Relaxed structures: amorphous Hf49Zr22Al16Y13 oxide

A learned potential made each cell by melting and quenching, and DFT then relaxed it at 0 K.

A cell of the glass, with its volume free (Al6Hf17O65Y4Zr8), relaxed in r2SCAN+rVV10:
100
Lattice="10.7241 0 0 0 10.7241 0 0 0 10.7241" pbc="T T T"
Hf 8.216 2.024 0.123
O 8.634 8.518 0.079
Hf 2.207 1.532 0.212
O 8.874 5.877 0.154
O 6.198 6.899 0.434
Y 0.163 4.484 0.46
O 0.28 7.589 0.556
O 9.644 0.777 0.684
O 3.446 10.496 0.743
O 4.026 2.326 0.898
Hf 7.039 4.982 0.873
Al 1.959 7.078 0.919
O 5.919 9.524 0.856
O 2.134 5.345 1.228
Hf 5.348 0.71 1.259
O 0.949 2.531 1.36
O 8.589 3.644 1.542
O 1.057 10.446 1.524
Hf 3.768 4.212 1.648
O 7.231 1.243 1.748
Hf 9.245 7.314 1.755
Al 6.203 8.099 1.774
Al 2.52 9.689 2.075
O 5.555 4.815 2.324
O 2.326 7.988 2.386
Hf 10.57 1.051 2.519
O 7.722 8.502 2.541
O 10.419 5.688 2.558
O 7.809 5.948 2.611
O 5.189 7.513 3.046
O 5.3 1.143 3.265
O 3.311 3.324 3.418
O 8.991 0.167 3.455
Al 7.293 1.017 3.502
Zr 9.094 4.304 3.543
O 10.014 8.077 3.543
O 3.464 10.068 3.475
O 10.256 2.68 3.717
O 1.344 0.973 3.967
O 7.66 2.657 3.99
O 2.576 6.071 4.072
Hf 3.362 1.338 4.185
Hf 6.268 6.003 4.152
Hf 0.665 6.731 4.263
Hf 3.647 8.09 4.354
Hf 8.393 9.047 4.424
O 6.991 10.583 4.936
O 5.34 4.165 4.983
O 7.867 4.95 5.042
O 1.761 8.465 5.047
O 0.075 4.89 5.069
Zr 3.373 4.59 5.159
O 7.207 7.56 5.161
O 4.669 6.476 5.387
Hf 0.348 2.196 5.52
O 2.339 2.746 5.671
Zr 6.888 3.22 5.741
O 4.744 9.034 5.75
O 4.033 0.828 5.942
O 9.426 9.617 6.118
Al 5.541 10.588 6.114
O 0.137 7.138 6.224
O 9.004 2.138 6.309
O 0.753 0.546 6.641
Hf 0.743 9.13 6.719
O 6.342 1.478 6.782
O 2.53 5.219 6.893
Y 5.807 7.599 7.077
Zr 8.273 0.284 7.151
Hf 0.54 5.397 7.156
O 0.297 3.354 7.277
O 6.574 9.87 7.507
O 7.108 3.877 7.639
Y 2.614 1.53 7.652
O 2.522 9.309 7.681
O 4.275 3.253 7.924
O 9.402 5.438 8.038
Hf 9.089 3.403 8.05
O 4.592 6.243 8.383
O 10.72 8.394 8.539
O 7.541 7.634 8.565
O 8.045 1.79 8.72
Zr 5.883 2.262 8.701
Zr 3.201 4.759 8.834
O 4.253 0.691 8.894
O 8.776 10.201 8.913
O 1.205 5.446 9.16
Zr 9.286 7.099 9.202
O 5.176 8.562 9.211
Zr 3.407 9.598 9.377
O 1.595 0.209 9.54
O 2.257 2.938 9.567
Hf 7.038 9.391 9.687
O 9.709 3.196 9.913
Al 4.749 6.89 10.037
O 6.466 0.774 10.171
Y 10.526 9.806 10.333
O 6.644 3.44 10.364
O 3.158 7.705 10.496
O 4.35 5.121 10.585

A cell of the glass, with its volume free (Al5Hf17O65Y5Zr8), relaxed in r2SCAN+rVV10:
100
Lattice="10.7745 0 0 0 10.7745 0 0 0 10.7745" pbc="T T T"
Hf 5.595 3.93 0.121
O 7.292 5.265 0.285
Hf 0.344 3.112 0.392
O 1.463 4.851 0.509
O 7.324 0.26 0.625
O 10.579 7.098 0.622
O 5.36 8.39 0.619
O 2.307 7.758 0.782
Hf 8.361 1.91 1.251
O 2.836 10.25 1.261
O 9.516 3.8 1.445
Y 0.763 9.301 1.416
Al 3.406 2.662 1.508
Zr 6.975 9.306 1.685
O 6.961 3.321 1.769
O 4.5 3.992 1.831
O 1.667 2.542 1.903
O 7.706 7.233 2.237
Zr 7.92 5.18 2.261
Y 0.974 5.928 2.35
O 9.41 9.495 2.325
O 10.096 1.382 2.512
O 4.124 1.542 2.635
Al 3.709 10.636 2.727
O 5.28 9.833 2.802
O 7.549 1.222 3.064
O 0.661 7.994 3.205
O 9.63 5.802 3.298
Y 5.836 2.651 3.504
O 6.441 5.029 3.681
O 2.879 6.102 3.691
Hf 9.227 7.85 3.651
Zr 9.045 0.115 3.841
Hf 0.604 2.397 3.771
O 7.505 9.248 3.787
O 0.921 4.345 3.931
O 2.529 9.95 3.903
Hf 2.46 7.953 4.432
O 4.594 7.883 4.635
Hf 4.816 5.714 4.731
O 2.194 1.761 4.849
Hf 5.781 9.541 4.829
O 9.521 3.151 4.941
O 3.623 3.969 4.879
O 4.979 0.569 5.049
O 10.631 0.868 5.028
Al 2.124 5.073 5.199
O 9.68 9.193 5.238
O 0.807 6.546 5.287
Zr 9.954 5.113 5.36
O 8.651 6.825 5.358
O 8.063 0.453 5.655
O 5.799 3.098 5.731
Hf 3.933 2.132 5.927
Zr 1.635 10.725 5.863
O 2.134 8.75 6.164
O 3.298 6.033 6.303
O 0.907 4.347 6.4
O 5.859 5.965 6.407
O 6.935 8.907 6.415
Hf 9.267 1.817 6.543
Al 8.528 9.746 6.687
Y 0.245 7.97 6.892
O 3.079 0.537 7.051
Zr 7.53 6.914 7.134
O 8.887 5.14 7.16
Al 6.233 3.136 7.4
O 0.4 10.141 7.38
O 0.174 1.952 7.585
O 3.196 2.942 7.651
O 7.958 2.851 7.651
O 9.008 8.377 7.797
O 8.79 0.245 8.031
O 5.418 1.692 7.985
Hf 4.345 6.047 8.115
Zr 1.369 3.651 8.175
O 5.869 7.414 8.489
O 5.983 4.435 8.569
O 2.579 5.147 8.822
O 0.327 6.995 8.792
Hf 3.55 1.237 9
Hf 0.278 0.442 9.112
Hf 8.397 4.338 9.087
O 8.158 6.395 9.142
O 3.248 7.603 9.082
Y 6.945 0.643 9.261
O 10.354 4.089 9.418
O 2.213 10.482 9.493
O 1.583 2.154 9.713
O 4.868 10.566 9.653
Hf 9.545 7.891 9.872
Hf 1.742 6.5 10.084
O 7.385 2.721 10.174
O 10.496 9.612 10.229
O 4.791 5.722 10.336
Hf 6.409 7.002 10.339
Zr 3.63 9.142 10.452
O 9.92 1.532 10.579
O 4.136 2.445 10.612
O 7.797 8.528 10.652

A cell of the glass, with its volume free (Al6Hf17O63Y4Zr7), relaxed in r2SCAN+rVV10:
97
Lattice="10.657 0 0 0 10.657 0 0 0 10.657" pbc="T T T"
O 2.569 9.817 0.057
O 6.906 3.134 0.51
Hf 3.428 3.122 0.62
Zr 0.787 10.621 0.611
O 5.779 6.07 0.72
Y 9.387 7.762 0.698
Al 5.903 1.675 0.929
Zr 1.771 6.119 0.898
Hf 0.052 3.305 1.082
Hf 7.494 4.895 1.161
O 9.674 9.813 1.242
Zr 3.98 9.178 1.394
O 1.777 1.8 1.464
O 3.467 4.928 1.58
Hf 8.388 0.468 1.862
O 9.657 1.89 1.979
O 4.727 2.507 2.059
O 2.962 7.476 2.099
O 1.138 4.453 2.194
O 9.225 4.662 2.155
O 0.398 7.062 2.198
O 6.381 0.607 2.335
Hf 4.794 6.177 2.476
O 8.247 7.218 2.523
O 5.38 8.105 2.611
O 1.332 9.957 2.602
O 3.736 0.048 2.738
O 6.367 4.87 2.83
Al 2.112 0.899 3.11
Hf 9.441 6.01 3.693
Zr 1.535 8.133 3.697
O 8.69 10.485 3.735
Hf 4.974 1.209 3.906
Y 7.096 8.756 3.857
O 3.065 2.141 4.078
Y 2.207 4.208 4.083
O 4.474 5.295 4.393
O 0.846 1.138 4.478
Al 6.166 4.523 4.57
O 2.126 6.318 4.556
O 10.592 4.616 4.69
O 10.45 7.62 4.669
Al 9.802 0.654 4.837
O 6.201 2.687 4.753
O 7.789 5.517 4.875
O 5.992 10.309 4.917
O 3.043 8.659 4.995
O 9.013 2.178 5.428
O 5.455 7.543 5.571
O 8.02 8.079 5.634
O 3.892 0.539 5.768
Zr 3.553 6.787 5.868
O 10.217 10.184 6.12
Hf 2.128 1.333 6.247
O 1.839 3.418 6.159
Hf 10.368 3.556 6.344
O 6.167 4.567 6.414
Hf 4.823 9.516 6.419
Hf 7.317 2.604 6.517
Hf 7.015 6.588 6.635
Hf 9.832 8.215 6.555
O 0.319 1.89 7.316
O 3.628 5.172 7.268
O 8.851 6.602 7.531
O 0.856 7.699 7.544
O 3.666 8.172 7.482
O 8.638 3.784 7.591
O 1.802 10.446 7.67
O 7.99 1.069 7.772
O 3.158 2.137 7.94
O 0.477 4.735 7.881
O 6.424 8.365 7.894
O 5.345 0.083 8.015
Al 5.18 4.48 8.045
O 9.013 9.352 8.134
Hf 10.508 0.113 8.189
O 5.955 2.781 8.165
Hf 2.338 3.979 8.272
O 6.118 5.893 8.447
Al 4.687 1.588 8.638
Zr 2.157 8.517 8.836
Zr 7.227 9.988 8.827
Hf 9.629 5.477 8.987
Y 8.239 2.383 9.512
O 4.07 4.031 9.497
O 0.376 9.377 9.694
Hf 6.244 7.324 9.875
O 10.318 1.274 9.972
O 2.685 6.964 10.003
O 1.633 3.837 10.314
O 9.409 3.955 10.326
O 8.079 6.174 10.287
O 0.118 6.383 10.292
O 4.564 1.539 10.393
O 7.636 8.695 10.355
O 5.041 8.824 10.44
O 7.282 0.7 10.59

A cell of the glass, with its volume free (Al5Hf17O65Y5Zr8), relaxed in r2SCAN+rVV10:
100
Lattice="10.6456 0 0 0 10.6456 0 0 0 10.6456" pbc="T T T"
O 8.207 2.443 0.13
Al 7.13 3.873 0.105
O 8.661 5.173 0.14
O 5.65 2.747 0.157
Al 4.191 3.641 0.409
Al 10.162 9.201 0.417
O 9.69 0.28 0.45
O 0.703 3.513 0.54
O 4.955 10.128 0.464
Hf 6.849 9.02 0.58
Y 1.012 1.373 0.765
O 8.827 8.16 0.821
O 3.519 7.629 0.975
Hf 3.076 9.624 1.265
Hf 5.315 6.334 1.44
O 0.931 9.209 1.453
O 6.651 4.755 1.643
O 0.114 6.664 1.559
Zr 8.458 1.371 1.77
Hf 8.772 6.323 1.84
O 3.33 4.063 1.868
Hf 1.331 5.006 1.887
O 2.822 0.971 1.967
O 6.942 7.41 2.133
O 7.202 10.499 2.117
O 10.266 1.515 2.592
O 5.228 2.477 3.076
O 8.116 2.939 3.095
O 2.167 6.422 3.128
Hf 0.713 7.922 3.111
O 9.89 5.05 3.202
Hf 3.201 2.531 3.262
O 1.34 3.382 3.286
O 2.716 8.929 3.266
O 4.975 5.831 3.423
O 5.257 8.813 3.435
O 9.185 7.784 3.577
Hf 6.444 4.029 3.712
Y 5.649 0.317 3.827
Hf 10.072 3.086 3.893
O 0.608 9.743 4.105
O 7.567 5.773 4.193
Zr 3.761 7.313 4.197
Zr 7.042 7.978 4.182
O 3.371 0.742 4.438
Al 2.196 10.059 4.733
O 7.35 10.002 4.951
O 0.464 7.023 5.088
O 3.491 3.205 5.188
O 10.007 1.627 5.339
O 6.694 2.835 5.3
Hf 9.354 5.981 5.278
Y 9.597 10.099 5.289
O 5.486 7.556 5.588
O 10.345 4.183 5.674
O 2.906 8.717 5.741
O 2.949 6.147 5.754
O 5.171 0.142 6.075
O 8.241 7.656 6.086
O 1.698 0.47 6.337
Hf 3.502 1.463 6.429
O 5.518 4.922 6.632
Hf 3.572 4.507 6.734
O 8.049 5.124 6.801
Al 6.833 10.489 6.818
Zr 1.388 7.151 6.875
O 0.26 8.999 6.94
Hf 0.016 2.597 7.007
Hf 6.711 3.201 7.247
Zr 6.55 6.642 7.176
Zr 4.378 8.874 7.189
O 8.616 10.339 7.239
O 2.076 3.041 7.395
O 4.639 2.736 7.619
O 8.718 2.679 7.622
O 6.352 8.952 7.571
O 10.233 6.549 7.662
O 3.555 0.018 8.019
O 6.606 1.185 8.091
O 4.727 7.041 8.086
Zr 9.037 8.485 8.113
O 2.463 5.54 8.193
Hf 1.435 10.173 8.314
O 2.526 8.273 8.381
O 0.293 1.213 8.637
O 10.574 4.054 8.555
Hf 8.899 5.148 8.72
O 7.891 6.955 8.738
O 7.012 4.303 9.014
Y 8.695 1.009 9.12
Hf 1.667 4.019 9.425
O 10.567 9.057 9.371
Y 4.764 1.137 9.582
O 7.809 9.67 9.646
Zr 3.479 6.823 9.715
O 3.073 2.671 10.075
O 2.229 10.46 10.244
O 4.61 5.24 10.459
O 5.738 7.539 10.526
O 2.008 5.622 10.629

A cell of the glass, with its volume free (Al6Hf17O63Y4Zr7), relaxed in r2SCAN+rVV10:
97
Lattice="10.7884 0 0 0 10.7884 0 0 0 10.7884" pbc="T T T"
O 7.672 0.302 0.138
Y 2.861 8.765 0.198
Hf 9.203 1.946 0.396
Y 5.754 2.247 0.533
Hf 2.112 3.373 0.537
Y 0.318 6.092 0.736
O 0.721 8.211 0.667
O 4.071 3.691 0.79
O 8.817 5.863 0.863
Zr 7.273 7.211 0.973
O 5.821 5.987 1.086
O 8.958 9.029 1.102
O 10.708 3.177 1.2
Al 7.647 10.098 1.565
O 7.676 2.368 1.7
O 1.936 4.946 1.724
Zr 3.905 5.747 1.714
O 6.338 8.922 1.748
O 2.019 10.322 1.678
Hf 0.108 9.746 1.798
O 4.792 0.564 1.974
O 2.208 2.021 2.058
O 9.874 0.913 2.259
O 3.508 7.72 2.317
Al 3.136 0.606 2.631
Al 8.767 5.457 2.592
O 10.436 5.805 2.931
O 7.878 6.951 3.095
O 7.377 10.778 3.126
Hf 0.592 2.566 3.152
Hf 5.464 9.905 3.32
O 8.082 4.152 3.424
Hf 8.242 1.809 3.505
O 0.05 8.801 3.524
O 3.963 5.564 3.753
O 3.412 9.838 3.853
O 3.578 1.38 4.331
O 9.787 2.815 4.443
O 1.521 3.67 4.424
Hf 10.686 7.088 4.449
Hf 3.453 7.648 4.376
O 5.472 8.114 4.415
O 0.821 0.97 4.589
O 1.75 6.507 4.644
O 6.852 2.513 4.807
Hf 7.148 7.176 4.963
O 5.914 10.682 5.142
Hf 2.848 4.798 5.289
O 6.438 5.369 5.295
Hf 2.369 0.011 5.488
O 8.904 0.731 5.523
Hf 8.108 4.15 5.462
O 9.029 6.03 5.462
Hf 5.172 1.77 5.562
Al 10.373 1.735 5.829
O 8.24 8.636 5.864
O 2.53 8.797 5.895
O 4.301 3.539 6.127
O 3.895 6.313 6.296
O 0.058 7.562 6.436
Hf 7.501 10.409 6.448
O 9.404 3.086 6.837
O 3.69 0.753 6.896
O 0.943 10.285 7.144
O 0.857 1.992 7.158
Zr 5.538 5.384 7.244
Al 1.298 8.544 7.189
O 6.345 1.336 7.267
O 7.065 3.95 7.317
O 1.938 4.582 7.304
O 7.043 6.91 7.336
Zr 9.143 7.054 7.493
O 6.063 9.506 7.717
Y 3.339 2.745 8.039
O 8.52 0.21 8.22
Hf 7.942 2.333 8.183
Zr 0.238 3.847 8.278
O 9.776 5.405 8.332
O 2.037 7.798 8.562
Hf 4.536 10.633 8.643
O 4.336 4.441 8.671
O 4.886 6.793 8.656
O 9.923 8.477 8.669
Hf 0.838 0.649 8.84
Zr 2.94 6.057 8.815
Al 5.966 8.116 8.8
O 9.933 2.334 9.264
O 2.559 10.521 9.321
O 4.727 1.558 9.522
O 1.765 2.353 9.533
O 7.415 8.068 9.848
Zr 8.828 9.666 9.761
O 1.272 4.828 9.873
O 4.826 9.124 9.905
O 7.544 2.782 10.028
O 10.433 0.09 10.472
O 3.078 6.568 10.754

A cell of the glass, with its volume free (Al5Hf17O65Y5Zr8), relaxed in r2SCAN+rVV10:
100
Lattice="10.7687 0 0 0 10.7687 0 0 0 10.7687" pbc="T T T"
O 1.802 6.191 0.088
O 4.355 5.679 0.23
O 9.092 8.007 0.225
Y 6.593 1.731 0.374
O 0.546 0.476 0.486
O 10.002 5.632 0.589
O 4.712 2.437 1.171
O 3.425 7.952 1.381
O 6.608 10.565 1.371
O 2.804 4.252 1.494
Zr 0.744 4.687 1.526
Al 3.131 6.183 1.528
Hf 8.396 6.527 1.495
Hf 5.171 9.163 1.691
O 10.425 2.605 1.805
O 6.392 7.165 1.929
O 9.322 10.078 2.085
O 7.543 1.99 2.4
O 1.558 6.333 2.627
O 3.573 9.991 2.72
Zr 0.549 0.797 2.81
O 2.321 1.596 2.804
O 7.869 5.082 2.838
Hf 3.842 3.076 2.895
O 9.637 7.217 2.976
O 0.87 9.455 3.035
Hf 7.676 0.075 3.082
Hf 8.87 3.36 3.111
O 4.049 6.503 3.219
O 5.556 4.051 3.337
Hf 2.556 8.194 3.316
Al 9.961 8.873 3.308
O 10.569 4.482 3.383
O 6.117 9.576 3.586
Zr 5.892 6.013 3.687
O 9.633 1.332 3.886
O 4.731 1.665 3.995
Hf 3.353 0.299 4.415
O 2.869 4.039 4.358
Zr 0.286 5.984 4.686
O 9.041 9.401 4.696
O 1.421 0.625 4.992
O 1.517 7.488 4.978
O 3.518 9.054 4.972
O 7.19 0.75 5.061
O 8.344 3.211 5.06
Y 6.084 2.896 5.227
O 6.327 7.492 5.229
Al 8.757 1.517 5.397
O 5.256 5.144 5.55
Hf 5.991 9.6 5.624
O 9.528 6.744 5.868
O 4.614 0.281 6.13
Zr 3.169 4.36 6.217
O 1.039 4.886 6.185
O 9.515 0.685 6.677
Hf 9.433 8.857 6.731
O 4.664 3.105 6.785
Y 2.464 8.381 6.837
O 0.538 9.434 6.75
Hf 5.589 6.589 6.892
Zr 0.851 0.762 6.998
O 2.095 2.457 6.985
O 7.491 9.618 7.035
O 3.52 6.334 7.055
O 4.988 8.609 7.155
Al 8.985 5.987 7.374
O 7.262 5.574 7.514
O 7.598 2.414 7.84
Y 4.148 1.481 7.96
O 2.394 10.654 8.115
Y 0.827 3.924 8.227
Hf 8.014 0.495 8.271
O 9.422 7.405 8.29
O 9.502 4.662 8.396
O 1.259 6.591 8.39
O 10.765 1.844 8.639
O 9.467 9.874 8.687
O 3.017 4.378 8.773
O 6.024 0.257 8.906
O 5.246 6.803 8.965
Hf 7.494 4.096 9.053
O 3.152 8.478 9.148
Hf 3.125 6.371 9.242
Zr 5.125 9.134 9.16
O 5.6 3.286 9.608
O 2.974 1.665 9.919
Zr 10.754 7.002 9.902
Hf 2.301 10.376 10.127
O 8.564 0.722 10.304
O 0.745 8.893 10.264
Hf 10.185 2.212 10.547
Hf 3.737 3.425 10.506
O 0.81 3.652 10.462
O 8.395 3.177 10.584
O 7.327 5.65 10.559
Al 5.873 6.584 10.685
O 6.068 8.367 10.681
Hf 9.734 9.832 10.713
O 4.171 10.171 10.759
